Relaxed point defects in Ca14CdHgO16 (P4/mmm)

Each is one defect in a periodic cell, named by the atoms that it adds and removes. Nearby atoms may have rearranged, and its site needn't be the most stable one. Unless it was free, the lattice is the bulk crystal's, which may come from another functional.

O in place of one Ca atom (Ca27Cd2Hg2O33, charge -3, atomic moments summing to 0.9 μB), loosely relaxed in r2SCAN:
64
Lattice="0 0 9.5824 9.5826 0 0 0 9.5826 0" pbc="T T T"
O 2.345 2.385 0.002
Ca 4.742 2.426 0.027
Ca 9.545 2.434 0.024
Ca 9.561 7.102 0.114
Ca 2.234 4.792 0.24
O 2.421 0.006 2.392
O 7.095 0.011 2.392
Cd 9.54 0.056 2.391
O 4.839 2.19 2.393
O 9.559 2.219 2.389
Ca 2.346 2.351 2.388
Ca 7.216 2.39 2.383
O 3.091 4.488 2.403
Hg 5.118 4.756 2.393
O 7.207 4.811 2.388
O 1.182 5.322 2.365
Ca 2.352 7.222 2.391
Ca 7.175 7.2 2.389
O 4.767 7.31 2.391
O 9.457 7.505 2.397
Ca 4.767 9.563 2.389
Ca 2.237 4.799 4.557
Ca 9.556 7.114 4.686
O 2.344 2.39 4.777
Ca 4.742 2.426 4.758
O 7.148 2.389 4.779
Ca 9.545 2.433 4.751
Ca 7.21 4.782 4.796
Ca 4.752 7.148 4.791
O 2.368 7.194 4.783
O 7.151 7.173 4.782
Ca 2.331 9.581 4.808
O 4.753 9.573 4.802
Ca 7.176 9.569 4.789
O 9.544 -0.001 4.859
O 9.496 4.766 4.949
O 4.77 4.791 4.951
Ca 4.751 -0.001 7.182
O 4.751 2.259 7.184
Ca 2.351 2.444 7.181
Ca 7.145 2.408 7.177
O 9.539 2.377 7.178
O 2.254 4.789 7.169
Hg 4.703 4.79 7.182
O 7.256 4.789 7.18
Ca 9.569 4.795 7.182
Ca 2.351 7.131 7.181
Ca 7.174 7.17 7.18
O 9.553 7.192 7.184
O 4.764 7.322 7.182
O 2.393 9.579 7.182
O 7.123 9.581 7.184
Cd 9.56 9.566 7.181
O 4.769 4.791 9.414
O 9.495 4.763 9.41
O 9.544 9.58 9.503
O 7.148 2.388 9.574
Ca 7.211 4.781 9.562
Ca 4.753 7.149 9.574
O 2.373 7.192 9.575
O 7.154 7.174 9.579
Ca 2.331 9.575 9.559
O 4.753 9.573 9.56
Ca 7.176 9.57 9.578

O in place of one Hg atom (Ca28Cd2HgO33, charge -2), loosely relaxed in r2SCAN:
64
Lattice="0 0 9.5824 9.5826 0 0 0 9.5826 0" pbc="T T T"
Ca 2.363 0.001 0.002
Ca 4.75 2.439 0.049
O 7.153 2.407 0
Ca 9.545 2.395 0.006
Ca 2.427 4.79 0.012
Ca 7.098 4.789 0.034
Ca 4.745 7.149 0.034
O 7.142 7.174 0.007
Ca 9.54 7.193 0.01
O 4.724 2.196 2.392
Ca 2.444 2.432 2.383
Ca 7.083 2.443 2.386
O 9.569 2.391 2.388
O 6.154 4.611 2.356
Ca 0.143 4.795 2.387
O 2.322 4.787 2.388
O 7.611 4.853 2.399
Ca 2.455 7.142 2.388
Ca 7.085 7.166 2.389
O 9.579 7.192 2.39
O 4.756 7.353 2.393
O 2.346 9.573 2.388
Ca 4.752 9.577 2.386
O 7.169 9.581 2.389
Cd 9.562 9.581 2.391
Ca 4.751 2.437 4.734
Ca 4.749 7.148 4.75
Ca 2.362 0.007 4.775
Ca 7.157 0.004 4.78
O 9.547 0.003 4.79
O 2.358 2.404 4.783
O 7.152 2.409 4.771
Ca 9.547 2.396 4.771
Ca 2.427 4.798 4.767
Ca 7.099 4.79 4.752
O 9.577 4.794 4.779
O 2.359 7.191 4.786
O 7.146 7.175 4.772
Ca 9.545 7.193 4.77
O 4.765 9.579 4.789
O 4.753 4.795 5.019
O 2.355 0.004 7.18
Ca 4.759 0.006 7.178
Cd 9.554 0.004 7.182
O 4.766 2.25 7.183
Ca 2.388 2.415 7.174
Ca 7.134 2.416 7.177
O 9.549 2.391 7.179
O 2.197 4.796 7.177
Hg 4.742 4.793 7.181
O 7.3 4.791 7.179
Ca 9.542 4.793 7.179
Ca 2.389 7.177 7.177
Ca 7.139 7.165 7.181
O 9.551 7.196 7.182
O 4.768 7.343 7.183
O 7.167 9.581 7.18
O 4.75 4.795 9.343
O 4.765 -0.001 9.567
Ca 7.157 0.003 9.579
O 9.549 0.002 9.575
O 2.357 2.398 9.567
O 9.578 4.793 9.577
O 2.355 7.185 9.571

O in place of one Hg atom (Ca28Cd2HgO33, charge -4), loosely relaxed in r2SCAN:
64
Lattice="0 0 9.5824 9.5826 0 0 0 9.5826 0" pbc="T T T"
Ca 4.789 2.409 0.023
Ca 2.414 4.793 0.027
Ca 9.546 7.175 0.006
Ca 7.169 9.551 0.012
O 7.584 4.635 2.093
O 4.636 7.538 2.148
O 2.35 0.027 2.362
O 7.188 0.041 2.367
Ca 4.799 0.058 2.377
O 4.768 2.279 2.354
O 0.035 2.352 2.364
Ca 2.454 2.451 2.366
Ca 7.118 2.489 2.353
Ca 0.078 4.795 2.369
O 2.293 4.774 2.362
Ca 6.868 6.841 2.398
Ca 2.463 7.132 2.359
O 0.028 7.189 2.367
Cd 9.542 9.551 2.375
O 5.56 5.474 3.431
Ca 9.56 2.387 4.736
Ca 4.78 2.478 4.726
Ca 2.437 4.783 4.737
Ca 7.056 4.781 4.737
Ca 4.79 6.992 4.693
Ca 9.558 7.193 4.735
Ca 2.4 9.564 4.738
Ca 7.176 9.56 4.731
O 0.006 0.009 4.777
O 4.782 0.037 4.752
O 2.367 2.375 4.757
O 7.172 2.381 4.759
O 0.016 4.785 4.751
O 2.375 7.174 4.758
O 7.264 7.265 4.842
O 4.579 4.622 5.473
Ca 2.422 2.428 7.146
Ca 7.14 2.391 7.144
O 9.572 2.378 7.148
Ca 9.554 4.792 7.134
Ca 2.4 7.147 7.144
Ca 7.151 7.164 7.144
O 2.377 9.578 7.148
Ca 4.787 9.556 7.126
O 4.786 2.176 7.198
O 2.166 4.791 7.204
O 7.327 4.779 7.158
O 9.576 7.199 7.167
O 4.777 7.33 7.16
O 7.192 9.578 7.167
Cd 9.571 9.574 7.153
Hg 4.729 4.746 7.493
O 4.773 0.041 9.518
O 2.384 2.388 9.542
O 7.177 2.356 9.513
O 0.056 4.784 9.506
Ca 7.197 4.767 9.53
O 2.357 7.185 9.524
Ca 4.765 7.196 9.548
O 7.162 7.167 9.519
O 9.567 9.573 9.542
Ca 9.563 2.386 9.566
O 4.804 4.801 9.578
Ca 2.376 9.572 9.562

O in place of one Hg atom (Ca28Cd2HgO33, charge -3, atomic moments summing to 0.9 μB), loosely relaxed in r2SCAN:
64
Lattice="0 0 9.5824 9.5826 0 0 0 9.5826 0" pbc="T T T"
Ca 4.777 2.398 0.01
Ca 2.414 4.789 0.039
Ca 4.778 7.186 0.003
Ca 7.172 9.578 0.001
O 7.472 4.791 2.199
O 2.361 -0.001 2.348
O 4.75 2.203 2.306
O 4.749 7.379 2.305
Ca 4.792 0.001 2.382
O 7.187 0.003 2.368
Ca 2.445 2.445 2.353
O 9.577 2.382 2.352
Ca 7.064 2.549 2.365
Ca 0.042 4.79 2.353
O 2.263 4.793 2.373
Ca 7.063 7.032 2.367
Ca 2.443 7.14 2.354
O 9.578 7.199 2.366
Cd 9.551 9.581 2.366
O 5.43 4.787 3.525
Ca 4.799 2.634 4.639
Ca 4.803 6.932 4.629
Ca 2.429 0 4.734
O 4.791 0.011 4.741
Ca 7.152 0.001 4.735
O 2.378 2.398 4.74
Ca 9.575 2.359 4.732
Ca 2.354 4.788 4.741
O 2.383 7.182 4.74
Ca 9.575 7.222 4.746
O -0.001 -0.001 4.767
O 7.2 2.393 4.767
O 0 4.791 4.762
Ca 7.223 4.79 4.783
O 7.199 7.189 4.768
O 4.493 4.788 5.434
O 2.383 0 7.138
Ca 2.433 2.435 7.134
Ca 7.142 2.398 7.143
O 9.574 2.384 7.142
Ca 2.436 7.149 7.135
Ca 7.144 7.186 7.145
Ca 4.784 9.58 7.105
Cd 9.578 9.581 7.145
O 7.188 0.001 7.156
O 4.793 2.235 7.179
O 2.182 4.792 7.226
O 7.325 4.792 7.157
Ca 9.569 4.791 7.17
O 9.577 7.197 7.155
O 4.795 7.343 7.172
Hg 4.747 4.791 7.472
O 4.777 0 9.533
O 9.57 0.001 9.534
O 2.379 2.39 9.538
O 7.173 2.388 9.534
O 0.021 4.792 9.534
Ca 7.18 4.788 9.548
O 2.379 7.188 9.54
O 7.172 7.188 9.536
Ca 2.381 9.581 9.544
Ca 9.564 2.385 9.553
O 4.803 4.791 9.57
Ca 9.562 7.199 9.566

O in place of one Cd atom (Ca28CdHg2O33, charge -2), loosely relaxed in r2SCAN:
64
Lattice="0 0 9.5824 9.5826 0 0 0 9.5826 0" pbc="T T T"
Ca 0.016 2.337 0.047
Ca 4.806 2.382 0.015
O 7.202 2.389 0.008
Ca 2.406 4.789 0.009
Ca 4.797 7.194 0.004
O 7.184 7.18 0
Ca 2.339 9.579 0.029
Ca 0.006 7.253 0.076
Ca 7.286 9.571 0.064
O 2.464 -0.001 2.394
Ca 4.652 0.002 2.396
O 6.795 0.122 2.4
Ca 2.324 2.341 2.397
O 4.791 2.348 2.399
Ca 7.26 2.416 2.395
O 0.01 2.537 2.396
Ca 0.028 4.767 2.395
O 2.377 4.78 2.398
Hg 4.784 4.788 2.395
O 7.245 4.788 2.393
O 0.062 6.967 2.395
Ca 2.336 7.231 2.395
O 4.792 7.239 2.393
Ca 7.242 7.188 2.395
O 8.208 9.246 2.382
Ca 0.016 2.34 4.746
Ca 0.008 7.254 4.713
Ca 7.286 9.572 4.732
O 2.413 2.399 4.795
Ca 4.805 2.383 4.781
O 7.202 2.39 4.782
O 0.013 4.788 4.806
Ca 2.406 4.791 4.786
O 4.813 4.788 4.819
Ca 7.212 4.791 4.798
O 2.41 7.181 4.794
Ca 4.798 7.194 4.784
O 7.185 7.182 4.788
Ca 2.339 9.581 4.759
O 4.79 9.579 4.797
O 0.03 0.009 5.015
O 2.488 0.002 7.186
O 4.814 2.324 7.19
Ca 2.392 2.378 7.188
Ca 7.229 2.369 7.187
O 0.016 2.468 7.187
Ca 0.02 4.798 7.187
O 2.343 4.793 7.189
Hg 4.803 4.791 7.187
O 7.274 4.789 7.184
O 0.008 7.123 7.186
Ca 2.379 7.208 7.186
Ca 7.226 7.21 7.186
O 4.806 7.255 7.183
Cd 0.024 9.577 7.186
Ca 4.811 9.58 7.186
O 7.141 9.581 7.187
O 0.032 0.006 9.356
O 2.413 2.398 9.581
O 0.014 4.786 9.568
O 4.813 4.788 9.555
Ca 7.213 4.79 9.572
O 2.409 7.179 9.578
O 4.789 9.579 9.578

O in place of one Cd atom (Ca28CdHg2O33, charge -1, atomic moments summing to 0.9 μB), loosely relaxed in r2SCAN:
64
Lattice="0 0 9.5824 9.5826 0 0 0 9.5826 0" pbc="T T T"
Ca 0.017 2.351 0.046
O 2.412 2.396 0.002
Ca 4.805 2.384 0.014
O 7.204 2.384 0.011
Ca 2.405 4.79 0.009
O 2.404 7.183 0
Ca 4.796 7.188 0.003
O 7.186 7.182 0
Ca 2.351 9.581 0.037
Ca 7.26 9.569 0.015
Ca 0.005 7.238 0.052
O 2.477 -0.001 2.393
Ca 4.669 -0.001 2.396
O 6.874 0.103 2.394
Ca 2.335 2.341 2.397
O 4.809 2.336 2.399
Ca 7.243 2.45 2.397
O 9.581 2.539 2.401
Ca 0.033 4.768 2.397
O 2.365 4.791 2.398
Hg 4.771 4.786 2.396
O 7.249 4.792 2.393
O 0.024 6.989 2.398
Ca 7.223 7.138 2.389
Ca 2.346 7.233 2.395
O 4.805 7.249 2.393
O 8.259 9.248 2.357
Ca 0.009 7.242 4.74
Ca 2.348 0.001 4.756
Ca 0.017 2.352 4.753
O 2.412 2.399 4.792
Ca 4.804 2.386 4.784
O 7.203 2.391 4.782
O 0.009 4.793 4.807
Ca 2.405 4.792 4.788
O 4.809 4.789 4.809
Ca 7.205 4.792 4.804
O 2.406 7.186 4.789
Ca 4.798 7.19 4.784
O 7.19 7.19 4.78
O 4.803 9.578 4.794
Ca 7.268 9.579 4.776
O 0.019 0.009 5.023
Cd 0.034 0.002 7.186
O 4.81 2.323 7.191
O 0.01 2.445 7.195
Ca 2.395 2.383 7.188
Ca 7.216 2.379 7.187
Ca 0.021 4.796 7.187
O 2.341 4.791 7.19
Hg 4.797 4.788 7.187
O 7.273 4.787 7.184
O 0.006 7.144 7.189
Ca 2.387 7.198 7.186
Ca 7.212 7.195 7.183
O 4.802 7.254 7.184
O 2.461 9.58 7.187
Ca 4.802 9.581 7.186
O 7.152 9.578 7.186
O 0.018 0.003 9.354
O 0.009 4.792 9.57
O 4.808 4.786 9.565
Ca 7.204 4.787 9.566
O 4.8 9.577 9.577

Ca in place of one O atom (Ca29Cd2Hg2O31, charge +2), loosely relaxed in r2SCAN:
64
Lattice="0 0 9.5824 9.5826 0 0 0 9.5826 0" pbc="T T T"
Ca 2.315 0.024 0.049
Ca 7.208 0.009 0.042
O 4.778 0.067 0.039
O 2.395 2.397 0.018
O 7.184 2.394 0.038
O 0.065 4.778 0.04
Ca 0.009 7.209 0.042
O 2.393 7.185 0.039
O 9.554 9.555 0.004
Ca 0.022 2.316 0.051
Ca 4.773 2.278 0.069
Ca 2.277 4.776 0.067
Ca 7.527 4.634 0.273
Ca 4.633 7.528 0.271
Hg 4.81 4.813 1.678
O 4.786 2.273 2.401
Ca 2.395 2.398 2.424
O 9.575 2.384 2.422
O 2.271 4.789 2.398
O 9.554 7.176 2.408
O 2.383 9.577 2.421
O 7.173 9.556 2.407
Cd 9.57 9.572 2.441
Ca 4.777 0.023 2.497
Ca 7.18 2.37 2.455
Ca 0.022 4.779 2.499
O 7.341 4.767 2.491
Ca 7.148 7.15 2.454
Ca 2.368 7.182 2.457
O 4.765 7.341 2.49
O 4.794 4.797 4.617
Ca 4.811 2.322 4.65
Ca 2.32 4.814 4.65
Ca 7.208 0.009 4.791
O 7.167 2.388 4.833
Ca 9.57 2.37 4.818
Ca 7.158 4.781 4.807
O 9.576 4.789 4.845
Ca 0.008 7.208 4.792
O 2.386 7.169 4.835
Ca 4.779 7.161 4.805
O 7.188 7.189 4.823
Ca 2.369 9.573 4.816
O 4.788 9.578 4.845
O 9.578 9.579 4.841
O 2.418 2.421 4.851
Hg 4.289 4.291 6.598
Ca 7.359 7.359 7.096
Cd 0.01 0.011 7.2
O 7.171 0.026 7.225
Ca 2.282 2.285 7.235
Ca 7.198 2.387 7.214
O 9.561 2.402 7.232
Ca 9.564 4.786 7.19
O 0.026 7.173 7.226
Ca 2.386 7.199 7.216
O 2.402 9.564 7.23
Ca 4.784 9.567 7.19
O 4.791 2.294 7.292
O 2.289 4.792 7.289
O 7.249 4.792 7.272
O 4.792 7.25 7.274
Ca 5.641 5.64 8.375
O 7.038 7.037 9.534

Ca in place of one O atom (Ca29Cd2Hg2O31, charge +4), loosely relaxed in r2SCAN:
64
Lattice="0 0 9.5824 9.5826 0 0 0 9.5826 0" pbc="T T T"
O 0.016 0.016 0.014
O 7.142 2.418 0.026
Ca 9.546 2.355 0.013
Ca 7.298 4.795 0.036
O 9.477 4.794 0.04
O 2.418 7.142 0.026
O 7.147 7.147 0.005
Ca 4.795 7.3 0.035
Ca 9.542 7.263 0.024
Ca 2.354 9.547 0.013
O 4.793 9.477 0.041
Ca 7.264 9.542 0.025
Ca 4.931 1.994 0.205
Ca 1.993 4.931 0.208
Hg 4.778 4.778 2.331
Cd 0.005 0.005 2.421
O 2.431 0.016 2.379
O 0.017 2.428 2.379
Ca 2.393 2.395 2.431
O 4.805 2.38 2.421
Ca 7.228 2.363 2.439
O 2.372 4.804 2.425
O 7.176 4.785 2.357
Ca 2.361 7.226 2.438
O 4.785 7.17 2.355
Ca 7.209 7.207 2.416
O 9.58 7.154 2.396
O 7.151 9.58 2.396
Ca 9.549 4.789 2.478
Ca 4.789 9.55 2.477
O 4.776 4.776 4.659
Ca 7.281 4.754 4.68
Ca 4.753 7.28 4.679
O 4.784 0.009 4.798
Ca 7.213 0.004 4.801
O 2.394 2.394 4.8
Ca 4.788 2.403 4.829
O 7.175 2.409 4.807
Ca 9.568 2.357 4.779
O 0.009 4.785 4.8
Ca 2.402 4.788 4.83
O 7.14 7.14 4.836
Ca 0.004 7.213 4.8
O 2.409 7.176 4.807
Ca 2.355 9.569 4.778
O 9.577 9.578 4.793
Hg 5.322 5.322 6.647
Ca 2.226 2.227 7.088
Ca 4.783 0.013 7.16
O 7.169 0.017 7.219
Ca 7.198 2.365 7.194
O 9.553 2.402 7.211
Ca 0.013 4.783 7.162
O 0.018 7.17 7.218
Ca 2.364 7.198 7.193
Ca 7.318 7.317 7.216
O 2.402 9.554 7.21
Cd 9.573 9.573 7.174
O 4.766 2.355 7.287
O 2.353 4.767 7.287
O 7.297 4.76 7.256
O 4.758 7.296 7.256
Ca 3.961 3.964 8.398
O 2.587 2.588 9.544

Ca in place of one O atom (Ca29Cd2Hg2O31, charge +3, atomic moments summing to 0.6 μB), loosely relaxed in r2SCAN:
64
Lattice="0 0 9.5824 9.5826 0 0 0 9.5826 0" pbc="T T T"
Ca 2.315 0.029 0.04
Ca 7.215 0.021 0.033
O 4.779 0.083 0.041
Ca 0.028 2.316 0.04
O 2.41 2.412 0.017
O 7.169 2.414 0.037
O 0.082 4.78 0.042
Ca 0.02 7.214 0.033
O 2.413 7.17 0.036
O 9.557 9.557 0.012
Ca 4.774 2.285 0.061
Ca 2.285 4.776 0.061
Ca 7.553 4.64 0.245
Ca 4.639 7.554 0.243
Hg 4.804 4.806 2.036
O 4.788 2.316 2.383
Ca 2.375 2.379 2.422
O 9.577 2.399 2.414
O 2.311 4.791 2.384
Ca 2.354 7.203 2.449
Ca 7.168 7.168 2.45
O 9.556 7.164 2.401
O 2.399 9.579 2.415
O 7.161 9.557 2.401
Cd 9.57 9.571 2.435
Ca 4.779 0.024 2.487
Ca 7.203 2.356 2.451
Ca 0.022 4.781 2.489
O 7.294 4.768 2.466
O 4.767 7.294 2.465
O 4.795 4.798 4.559
Ca 4.814 2.3 4.664
Ca 2.297 4.817 4.665
Ca 7.215 0.002 4.795
O 2.424 2.427 4.841
O 7.163 2.39 4.825
Ca 9.568 2.366 4.818
Ca 7.167 4.781 4.818
O 9.567 4.79 4.828
Ca 0 7.216 4.795
O 2.388 7.166 4.824
Ca 4.779 7.169 4.819
O 7.18 7.182 4.82
Ca 2.363 9.571 4.818
O 4.788 9.57 4.827
O 9.579 9.581 4.824
Hg 4.297 4.299 6.558
Ca 7.342 7.342 7.106
Cd 0.006 0.008 7.194
O 7.168 0.019 7.226
Ca 2.284 2.287 7.225
Ca 7.202 2.381 7.208
O 9.562 2.405 7.229
Ca 9.566 4.787 7.184
O 0.02 7.17 7.227
Ca 2.38 7.204 7.207
O 2.405 9.565 7.229
Ca 4.785 9.568 7.183
O 4.795 2.31 7.277
O 2.307 4.796 7.276
O 7.223 4.8 7.287
O 4.8 7.224 7.289
Ca 5.601 5.6 8.408
O 7 7 9.55

Ca in place of one O atom (Ca29Cd2Hg2O31, charge +1, atomic moments summing to 0.8 μB), loosely relaxed in r2SCAN:
64
Lattice="0 0 9.5824 9.5826 0 0 0 9.5826 0" pbc="T T T"
Ca 2.319 0.028 0.035
Ca 7.209 0.014 0.042
Ca 0.026 2.319 0.037
Ca 4.768 2.3 0.02
O 2.392 2.394 0.009
O 7.184 2.399 0.038
Ca 2.3 4.772 0.02
O 7.1 7.098 0.005
Ca 0.014 7.209 0.042
O 2.399 7.185 0.038
O 9.559 9.56 0.014
O 4.775 0.076 0.053
O 0.076 4.775 0.054
Ca 7.541 4.627 0.288
Ca 4.627 7.542 0.286
Hg 4.805 4.806 1.722
O 4.781 2.268 2.396
Ca 2.4 2.404 2.418
O 9.568 2.381 2.413
O 2.266 4.784 2.395
O 9.563 7.178 2.412
O 2.38 9.57 2.411
O 7.174 9.564 2.412
Cd 9.573 9.575 2.438
Ca 4.772 0.036 2.504
Ca 7.161 2.376 2.459
Ca 0.034 4.775 2.506
O 7.363 4.768 2.5
Ca 2.375 7.163 2.46
Ca 7.153 7.154 2.456
O 4.766 7.364 2.5
O 4.753 4.756 4.538
Ca 4.777 2.346 4.694
Ca 2.344 4.782 4.696
Ca 7.19 0.012 4.792
O 2.381 2.385 4.821
O 7.16 2.387 4.829
Ca 9.558 2.368 4.814
Ca 7.124 4.775 4.809
O 9.555 4.783 4.834
Ca 4.773 7.127 4.807
Ca 0.011 7.193 4.792
O 2.385 7.164 4.831
O 7.185 7.186 4.828
Ca 2.365 9.563 4.813
O 4.78 9.558 4.833
O 9.566 9.569 4.823
Hg 4.365 4.366 6.709
Ca 7.371 7.371 7.094
Cd 0.018 0.019 7.192
O 7.189 0.03 7.222
O 4.774 2.162 7.219
Ca 2.313 2.317 7.206
Ca 7.157 2.398 7.21
O 9.548 2.386 7.225
O 2.161 4.775 7.216
Ca 9.543 4.781 7.181
O 0.031 7.191 7.223
Ca 2.398 7.159 7.211
Ca 4.779 9.545 7.179
O 2.386 9.55 7.224
O 7.292 4.828 7.313
O 4.829 7.292 7.317
Ca 5.711 5.71 8.436

Hg in place of one O atom (Ca28Cd2Hg3O31, charge +2), loosely relaxed in r2SCAN:
64
Lattice="0 0 9.5824 9.5826 0 0 0 9.5826 0" pbc="T T T"
Hg 4.788 4.794 0.004
O 9.581 4.792 0
Cd 0 0.001 2.415
O 2.412 0.001 2.377
O 7.169 0.002 2.381
O 4.792 2.338 2.377
O 0 2.412 2.377
Ca 2.389 2.392 2.392
Ca 7.194 2.391 2.393
O 2.335 4.792 2.376
O 7.246 4.793 2.379
O 0 7.172 2.38
Ca 2.391 7.193 2.393
O 4.792 7.246 2.378
Ca 7.194 7.195 2.396
Ca 4.79 0.002 2.458
Ca 0.001 4.791 2.459
Hg 4.798 4.796 2.615
O 0 0 4.789
Ca 2.362 0.001 4.784
O 4.791 0.001 4.791
Ca 7.221 0.002 4.787
Ca 0 2.363 4.785
O 2.407 2.408 4.786
Ca 4.79 2.368 4.787
O 7.175 2.409 4.787
O -0.001 4.792 4.792
Ca 2.366 4.792 4.785
O 4.79 4.792 4.789
Ca 7.217 4.793 4.787
Ca 0 7.22 4.786
O 2.406 7.177 4.787
Ca 4.79 7.216 4.786
O 7.175 7.177 4.789
Hg 4.786 4.79 6.962
Ca 4.791 0 7.124
Ca 9.581 4.793 7.125
Cd 0 0.001 7.163
O 2.414 0.001 7.191
O 7.17 0.001 7.195
O 4.79 2.339 7.196
Ca 2.387 2.391 7.178
Ca 7.192 2.391 7.18
O 9.581 2.412 7.192
O 2.336 4.792 7.194
O 7.247 4.792 7.196
O -0.001 7.172 7.194
Ca 2.388 7.193 7.18
O 4.791 7.247 7.197
Ca 7.193 7.194 7.181
O -0.001 0.001 9.58
Ca 2.33 0.003 9.575
O 4.79 0 9.581
Ca 7.251 0 9.578
Ca 4.79 2.126 9.58
Ca 0 2.332 9.576
O 2.421 2.423 9.576
O 7.16 2.424 9.577
Ca 2.123 4.792 9.578
Ca 7.456 4.794 9.575
O 2.422 7.161 9.578
O 7.161 7.162 9.58
Ca -0.001 7.252 9.577
Ca 4.792 7.457 9.576

Hg in place of one O atom (Ca28Cd2Hg3O31, charge -2), loosely relaxed in r2SCAN:
64
Lattice="0 0 9.5824 9.5826 0 0 0 9.5826 0" pbc="T T T"
Hg 4.588 4.521 0.873
O 2.376 0.005 2.339
O 7.208 0.005 2.348
O 4.796 2.197 2.343
O 0 2.381 2.336
Ca 2.458 2.459 2.322
Ca 7.126 2.456 2.344
O 2.194 4.797 2.31
O 7.416 4.786 2.292
Ca 2.455 7.133 2.349
O 0.002 7.21 2.349
O 4.785 7.44 2.266
Cd 0.004 0.009 2.359
Ca 4.79 0.016 2.384
Ca 0.007 4.792 2.384
Ca 7.146 7.151 2.364
Hg 4.992 5.071 3.245
O 0.01 0.011 4.741
Ca 2.388 0.022 4.726
O 4.801 0.022 4.749
Ca 7.214 0.02 4.736
Ca 0.016 2.394 4.724
O 2.399 2.407 4.73
O 7.209 2.408 4.747
O 0.022 4.803 4.746
Ca 0.016 7.212 4.737
Ca 4.802 2.451 4.793
Ca 2.448 4.805 4.803
O 2.406 7.21 4.752
O 7.21 7.215 4.775
Ca 7.232 4.8 4.877
Ca 4.799 7.26 4.895
O 4.782 4.743 5.522
Cd 0.001 0.005 7.119
O 2.378 0.001 7.135
O 7.203 0.002 7.147
O 4.786 2.169 7.113
Ca 2.423 2.426 7.117
Ca 7.162 2.426 7.13
O 9.58 2.379 7.133
Ca 0.001 4.794 7.091
O 2.172 4.79 7.115
O 7.427 4.784 7.141
O 0.001 7.207 7.148
Ca 2.42 7.167 7.135
O 4.782 7.425 7.137
Ca 4.793 9.582 7.093
Ca 7.163 7.161 7.154
Hg 4.83 4.847 7.678
Ca 4.792 2.11 9.388
Ca 2.139 4.793 9.413
Ca 9.56 2.346 9.538
O 2.358 2.355 9.494
O 7.166 2.365 9.516
Ca 7.294 4.784 9.502
O 9.53 4.784 9.516
O 2.365 7.168 9.52
O 7.186 7.18 9.541
Ca 9.561 7.218 9.549
Ca 4.781 7.283 9.511
O 4.783 9.518 9.514
Ca 2.342 9.56 9.541
Ca 7.22 9.557 9.548
O 9.571 9.571 9.529

Hg in place of one O atom (Ca28Cd2Hg3O31, charge +1, atomic moments summing to 0.9 μB), loosely relaxed in r2SCAN:
64
Lattice="0 0 9.5824 9.5826 0 0 0 9.5826 0" pbc="T T T"
Hg 4.792 4.798 0.014
Cd 0 0.001 2.414
O 2.398 0.001 2.376
O 7.183 0.001 2.379
O 4.79 2.262 2.39
Ca 2.401 2.404 2.395
Ca 7.179 2.404 2.394
O 9.581 2.398 2.376
O 2.26 4.792 2.389
O 7.321 4.793 2.391
O 0 7.186 2.379
Ca 2.402 7.181 2.395
Ca 7.181 7.181 2.397
O 4.792 7.322 2.39
Ca 4.791 0.001 2.46
Ca 0 4.792 2.46
Hg 4.794 4.796 2.602
O 0 0 4.789
Ca 2.364 0.002 4.784
O 4.791 0.001 4.79
Ca 7.219 0.002 4.786
O 2.402 2.405 4.785
Ca 4.79 2.366 4.787
O 7.178 2.405 4.786
Ca 9.581 2.365 4.784
O -0.001 4.791 4.79
Ca 2.363 4.793 4.786
O 4.791 4.793 4.8
Ca 7.219 4.793 4.787
Ca 0 7.217 4.786
O 2.403 7.181 4.787
Ca 4.791 7.219 4.786
O 7.179 7.181 4.788
Hg 4.788 4.79 7.003
Ca 4.791 0.002 7.119
Ca -0.001 4.793 7.12
Cd 0 0.001 7.163
O 2.399 0.001 7.192
O 7.183 0.001 7.195
O 4.79 2.263 7.182
Ca 2.4 2.403 7.176
Ca 7.18 2.403 7.177
O 9.581 2.398 7.192
O 2.26 4.792 7.181
O 7.322 4.793 7.181
O 0 7.186 7.194
Ca 2.401 7.181 7.177
Ca 7.182 7.181 7.178
O 4.792 7.324 7.181
O -0.001 0.001 9.579
Ca 2.33 0.003 9.575
Ca 7.252 0.002 9.578
Ca 4.791 2.123 9.578
Ca 0.001 2.332 9.576
O 2.419 2.421 9.576
O 7.163 2.422 9.577
Ca 2.126 4.793 9.577
Ca 7.453 4.795 9.572
O 9.581 4.793 9.58
O 2.418 7.165 9.577
O 7.164 7.167 9.579
Ca 9.582 7.253 9.577
Ca 4.791 7.45 9.571
O 4.791 9.579 9.58

Hg in place of one O atom (Ca28Cd2Hg3O31, charge -1, atomic moments summing to 0.8 μB), loosely relaxed in r2SCAN:
64
Lattice="0 0 9.5824 9.5826 0 0 0 9.5826 0" pbc="T T T"
Hg 4.734 4.714 0.785
O 2.384 0.002 2.344
O 4.789 2.215 2.275
O 9.581 2.385 2.343
Ca 2.452 2.454 2.334
Ca 7.13 2.451 2.343
O 2.211 4.792 2.281
O 7.388 4.792 2.315
Ca 2.449 7.136 2.347
O 0.001 7.204 2.35
O 4.791 7.392 2.313
Cd 0.003 0.005 2.366
Ca 4.792 0.008 2.39
O 7.201 0.003 2.35
Ca 0.006 4.793 2.388
Ca 7.139 7.141 2.356
Hg 4.852 4.875 3.245
O 0.002 0.003 4.746
Ca 2.373 0.011 4.731
Ca 7.214 0.008 4.737
Ca 0.006 2.374 4.73
O 2.399 2.404 4.743
O 7.191 2.403 4.749
Ca 0.006 7.214 4.737
O 4.793 0.009 4.751
Ca 4.793 2.396 4.819
O 0.007 4.793 4.751
Ca 2.389 4.798 4.821
Ca 7.226 4.796 4.848
O 2.401 7.195 4.753
O 7.191 7.194 4.76
Ca 4.794 7.231 4.854
O 4.784 4.777 5.461
Cd 0 0.002 7.123
O 2.382 0.001 7.142
O 7.2 0.002 7.148
O 4.789 2.187 7.125
Ca 2.408 2.412 7.132
Ca 7.172 2.412 7.136
O 9.58 2.382 7.14
O 2.187 4.792 7.129
O 7.394 4.792 7.149
Ca 9.58 4.793 7.095
O 0 7.203 7.148
Ca 2.408 7.175 7.138
Ca 7.174 7.174 7.143
O 4.79 7.394 7.149
Ca 4.791 9.58 7.096
Hg 4.791 4.795 7.646
Ca 4.792 2.153 9.441
Ca 2.16 4.792 9.446
Ca 9.577 2.348 9.546
O 2.388 2.388 9.511
O 7.182 2.389 9.519
Ca 7.369 4.794 9.482
O 9.562 4.792 9.52
O 2.387 7.181 9.522
O 7.183 7.184 9.529
Ca 4.79 7.361 9.486
Ca 2.345 9.577 9.548
O 4.79 9.556 9.52
O 9.58 9.581 9.535
Ca 9.574 7.234 9.552
Ca 7.233 9.575 9.552
